Relaxed surfaces of PrH3 (C2/m)

Miller indices refer to the conventional cell with roughly a = 28.2 Å, b = 5.1 Å, c = 4.1 Å, beta = 98.6°. A slab's termination, or an adsorbate's site, needn't be the most stable one. Unless it was free, the lattice is the bulk crystal's, which may come from another functional.

A (11-1) slab (84 H and 28 Pr atoms), relaxed in r2SCAN with the first 41 atoms held:
112
Lattice="6.5747 0 0 -3.2229 13.9163 0 0 0 28.1365" pbc="T T F"
H 0.46 13.884 11.766
H 3.627 3.933 11.893
H 0.299 5.938 11.979
H 3.558 11.89 12.078
Pr 4.873 1.953 12.406
Pr 1.542 7.908 12.495
Pr 1.412 3.927 12.634
Pr -1.782 9.915 12.553
Pr -1.796 13.879 12.593
Pr 4.662 5.934 12.692
Pr 1.331 11.889 12.781
H 2.647 1.952 13.109
H -0.669 7.904 13.208
H 2.578 9.909 13.294
H 2.522 13.874 13.421
H 5.656 3.924 13.521
H 2.304 5.929 13.587
H 0.526 1.966 13.727
H -1.04 11.881 13.664
H 3.76 7.862 13.828
H 0.394 9.945 13.939
H 0.204 13.87 14.198
H 3.237 3.878 14.457
H -0.13 5.962 14.568
H 4.67 1.943 14.732
H 3.104 11.857 14.669
H 1.326 7.895 14.809
H -2.025 9.9 14.875
H -2.114 13.866 14.975
H 1.053 3.915 15.102
H 4.3 5.919 15.188
H 0.984 11.871 15.287
Pr 2.299 1.935 15.615
Pr -1.032 7.89 15.704
Pr 5.413 3.909 15.843
Pr 2.218 9.897 15.762
Pr 2.204 13.861 15.802
Pr 2.088 5.915 15.901
Pr -1.243 11.871 15.99
H 0.072 1.934 16.318
H 3.331 7.886 16.417
H 1.938 0.491 8.034
H 4.624 2.01 8.103
H 1.805 3.726 8.15
H 5.109 6.038 8.294
H -0.273 8.184 8.347
H 3.036 9.757 8.448
H 1.784 11.836 8.358
H 2.738 6.034 8.738
H 2.873 13.883 8.727
H -0.61 11.853 8.782
H -0.502 3.972 8.85
Pr 3.82 0.015 9.227
Pr 0.579 1.968 9.205
Pr 3.834 3.946 9.27
Pr 4.127 7.85 9.362
Pr 0.807 10.008 9.408
Pr 0.55 5.905 9.474
Pr 3.776 11.945 9.598
H 2.778 1.991 9.789
H 1.821 7.94 9.987
H -1.499 9.922 10.088
H 4.929 1.98 10.177
H -1.592 13.869 10.271
H 1.591 3.986 10.351
H 4.801 5.839 10.434
H 1.456 11.994 10.505
H -0.375 7.818 10.651
H 2.83 10.01 10.796
H 6.043 0.051 11.224
H -0.66 3.867 11.431
H 2.476 6.021 11.41
H 0.752 1.968 11.522
H -0.869 11.85 11.492
H 3.881 7.927 11.619
H 0.524 9.907 11.676
H -0.038 9.871 16.626
H -0.077 13.863 16.708
H 3.042 3.914 16.772
H -0.313 5.909 16.823
H 2.771 11.859 16.867
H 4.499 2 17.008
H 1.162 7.777 17.071
H -2.199 10.347 17.428
H -2.213 13.271 17.603
H 0.665 3.826 17.685
H 3.894 6.007 17.81
H 2.015 1.83 17.889
H -1.282 7.999 17.966
H 1.993 9.826 18.037
H 0.247 11.84 18.016
H 1.956 13.889 18.189
H 5.019 3.921 18.433
H 1.711 5.869 18.496
Pr -0.278 1.973 18.85
Pr 2.736 3.834 19.024
Pr 2.944 7.889 18.964
Pr -0.59 5.966 19.064
Pr -0.377 9.803 19.067
Pr 2.896 11.807 19.118
Pr -0.409 13.875 19.09
H 4.13 1.937 19.691
H 0.77 7.795 19.683
H 3.987 9.818 19.69
H -1.419 11.835 19.766
H -2.696 13.891 19.82
H 1.742 2.009 20.042
H 0.48 4.073 20.015
H 3.79 5.651 20.103
H -1.57 7.78 20.104
H 1.648 10.093 20.186
H 1.194 12.799 20.281

A (100) slab (21 H and 7 Pr atoms), relaxed in r2SCAN:
28
Lattice="4.1139 0 0 0 5.1286 0 0 0 27.5801" pbc="T T F"
H 0.135 1.399 7.768
H 0.135 3.73 7.768
Pr 2.21 2.564 8.045
H 2.224 0 8.174
Pr 0.03 0 9.72
H 3.656 2.564 9.794
H 1.85 1.399 9.891
H 1.85 3.73 9.891
H 2.641 0 11.743
H 0.351 1.279 11.77
Pr 2.324 2.564 11.835
H 0.351 3.849 11.77
Pr 0 0 13.79
H 2.057 1.225 13.79
H 0 2.564 13.79
H 2.057 3.904 13.79
Pr 1.79 2.564 15.745
H 1.473 0 15.837
H 3.763 1.279 15.81
H 3.763 3.849 15.81
H 2.264 1.399 17.689
H 2.264 3.73 17.689
H 0.458 2.564 17.786
Pr 4.084 0 17.86
H 1.89 0 19.406
Pr 1.904 2.564 19.535
H 3.979 1.399 19.812
H 3.979 3.73 19.812

A (11-1) slab (84 H and 28 Pr atoms), relaxed in r2SCAN with the first 41 atoms held:
112
Lattice="6.5747 0 0 -3.2229 13.9163 0 0 0 28.2851" pbc="T T F"
H -0.1 7.932 11.859
H 3.123 9.937 11.926
H 3.034 13.903 12.026
H -0.374 3.952 12.152
H 2.874 5.956 12.239
H -0.442 11.908 12.337
Pr 0.873 1.972 12.665
Pr 4.116 7.927 12.754
Pr 0.792 9.934 12.813
Pr 3.987 3.946 12.893
Pr 0.778 13.898 12.853
Pr 0.662 5.952 12.951
Pr -2.669 11.908 13.04
H 5.221 1.971 13.368
H 1.905 7.923 13.467
H -1.423 9.928 13.554
H -1.479 13.893 13.68
H 1.655 3.942 13.78
H 4.878 5.947 13.847
H 1.534 11.899 13.923
H 3.101 1.985 13.986
H -0.24 7.881 14.087
H 2.968 9.964 14.198
H 2.778 13.889 14.457
H -0.764 3.897 14.717
H 2.444 5.98 14.828
H -0.896 11.876 14.928
H 0.67 1.962 14.992
H 3.9 7.914 15.068
H 0.549 9.918 15.135
H 0.46 13.884 15.235
H 3.627 3.933 15.361
H 0.299 5.938 15.448
H 3.558 11.89 15.546
Pr 4.873 1.953 15.874
Pr 1.542 7.908 15.963
Pr -1.782 9.915 16.022
Pr 1.412 3.927 16.102
Pr -1.796 13.879 16.062
Pr 4.662 5.934 16.16
Pr 1.331 11.889 16.249
H 4.523 0.419 8.32
H 0.669 1.987 8.394
H 4.43 3.614 8.383
H 1.07 9.92 8.527
H 1.073 6.013 8.555
H -2.292 11.808 8.551
H 2.521 7.926 8.673
H -1.231 9.677 8.799
H -1.278 6.049 9.016
H -1.117 13.82 9.058
H 2.092 3.956 9.157
H 2.014 11.933 9.228
Pr 3.17 1.931 9.464
Pr -0.16 3.954 9.514
Pr 0.1 7.943 9.55
Pr 3.194 13.896 9.534
Pr 3.184 9.97 9.589
Pr 3.092 5.945 9.747
Pr -0.208 11.765 9.694
H 5.374 1.97 10.128
H 4.408 7.934 10.352
H 0.973 2.027 10.461
H 4.189 3.978 10.625
H 1.049 9.926 10.617
H 0.923 13.801 10.557
H 0.779 5.878 10.706
H -2.486 11.981 10.759
H 2.263 7.832 10.994
H -1.107 9.998 11.234
H 1.972 0.158 11.638
H 3.315 1.997 11.81
H 1.909 3.928 11.77
H 5.066 5.983 11.784
H 1.781 11.896 11.89
H 2.673 1.867 16.817
H -0.641 8.007 16.874
H 2.524 9.882 16.968
H 2.505 13.887 17.021
H -0.911 3.946 17.053
H 2.323 5.912 17.098
H -1.133 11.879 17.123
H 0.487 2.036 17.405
H 3.726 7.759 17.505
H 0.426 10.483 17.936
H 3.362 3.878 17.999
H 0.416 13.286 17.963
H 0.011 6.007 18.061
H 4.633 1.803 18.196
H 2.751 11.875 18.183
H 1.325 8.065 18.251
H -2.015 9.885 18.551
H -2.006 13.877 18.588
H 1.159 3.976 18.776
H 4.442 5.882 18.876
Pr 2.415 2.031 19.158
Pr -0.876 7.818 19.221
Pr 5.456 3.829 19.303
Pr 2.165 6.023 19.329
Pr 2.258 9.907 19.344
Pr -0.897 11.883 19.309
Pr 2.272 13.867 19.345
H 0.26 1.907 20.074
H 3.551 7.961 20.129
H 1.246 11.883 20.052
H -0.059 9.86 20.171
H -0.052 13.912 20.174
H 4.444 2.009 20.348
H 3.186 4.11 20.304
H -0.074 5.695 20.346
H 1.159 7.826 20.388
H 3.562 11.872 20.385

A (710) slab (84 H and 28 Pr atoms), relaxed in r2SCAN with the first 35 atoms held:
112
Lattice="4.1139 0 0 -1.954 22.7126 0 0 0 28.112" pbc="T T F"
Pr 2.16 2.447 12.476
Pr 0.358 5.692 12.475
Pr 2.138 8.929 12.485
Pr 0.021 12.185 12.47
Pr 2.345 15.421 12.482
Pr 0.228 18.677 12.467
Pr 2.008 21.914 12.477
H 0.103 3.429 13.237
H 2.379 19.675 13.242
H 1.79 0.224 13.274
H 2.53 6.719 13.267
H -0.013 9.928 13.258
H 1.961 13.196 13.254
H 0.405 16.432 13.266
H 2.16 4.473 14.047
H 0.722 7.731 14.03
H -0.327 14.235 14.011
H 0.509 20.727 14.008
H 3.598 1.215 14.065
H 1.856 10.932 14.087
H -1.421 17.424 14.084
H 1.79 2.227 14.827
H 2.53 8.722 14.82
H 1.961 15.227 14.829
H 0.405 18.463 14.84
H -1.735 21.731 14.836
H 0.103 5.518 14.857
H -0.013 11.984 14.852
Pr 2.182 0.018 15.609
Pr -0.152 3.255 15.619
Pr 2.16 6.5 15.619
Pr 0.358 9.745 15.618
Pr 2.138 12.982 15.628
Pr 0.021 16.238 15.613
Pr 2.345 19.474 15.624
H 2.622 0.102 8.144
H 1.749 6.634 8.186
H 2.349 13.219 8.301
H 2.059 2.492 8.356
H 2.299 8.99 8.42
H 0.201 16.847 8.352
H 0.004 3.845 8.527
H 0.252 10.339 8.497
H 2.306 15.489 8.479
H 2.323 19.921 8.463
Pr -0.056 1.581 9.204
Pr 0.284 8.061 9.256
Pr 0.216 14.529 9.306
Pr 2.269 17.562 9.299
Pr 2.08 4.683 9.386
Pr 2.301 11.148 9.375
Pr 0.295 20.97 9.423
H -1.738 22.033 9.885
H -0.009 5.815 9.999
H 0.272 12.289 10.014
H 0.126 18.676 10.042
H 2.71 2.739 10.374
H 1.576 9.3 10.404
H -0.777 16.124 10.539
H 2.394 0.354 10.61
H 1.258 16.119 10.571
H 1.891 6.946 10.749
H 2.513 13.586 10.767
H 0.763 3.684 10.943
H -0.511 10.137 10.924
H 1.696 20.045 10.983
H 0.141 1.422 11.572
H 0.015 7.905 11.612
H 0.352 14.383 11.635
H 2.309 17.737 11.625
H -0.182 20.917 11.64
H 2.518 4.706 11.654
H 1.941 11.218 11.657
H 1.803 4.202 16.41
H 0.052 7.486 16.448
H 2.539 10.734 16.425
H 1.95 17.32 16.407
H 0.433 20.49 16.367
H 0.196 1.025 16.453
H 0.207 13.975 16.491
H 0.696 11.638 17.017
H 3.514 5.22 17.113
H 2.583 15.187 17.067
H -0.313 18.349 17.089
H -1.23 21.513 17.131
H 2.437 1.933 17.265
H 1.94 8.358 17.317
H 1.497 6.089 17.65
H 0.793 22.312 17.665
H 2.362 12.902 17.837
H 0.339 16.121 17.895
H 0.195 3.096 18.065
H -0.003 9.589 18.069
H 2.054 19.343 18.051
Pr 2.218 4.257 18.7
Pr 2.041 10.79 18.711
Pr 0.063 20.45 18.659
Pr 4.021 0.847 18.831
Pr 0.261 7.378 18.82
Pr 2.313 17.022 18.766
Pr 0 13.915 18.95
H 2.047 14.895 19.341
H -0.014 11.589 19.418
H 0.18 5.077 19.549
H 2.251 6.415 19.642
H 0.144 18.294 19.582
H 2.097 21.272 19.573
H 0.053 22.622 19.636
H 2.48 2.246 19.85
H 1.769 8.774 19.858
H 2.012 12.733 19.968
H -0.137 15.936 20.061
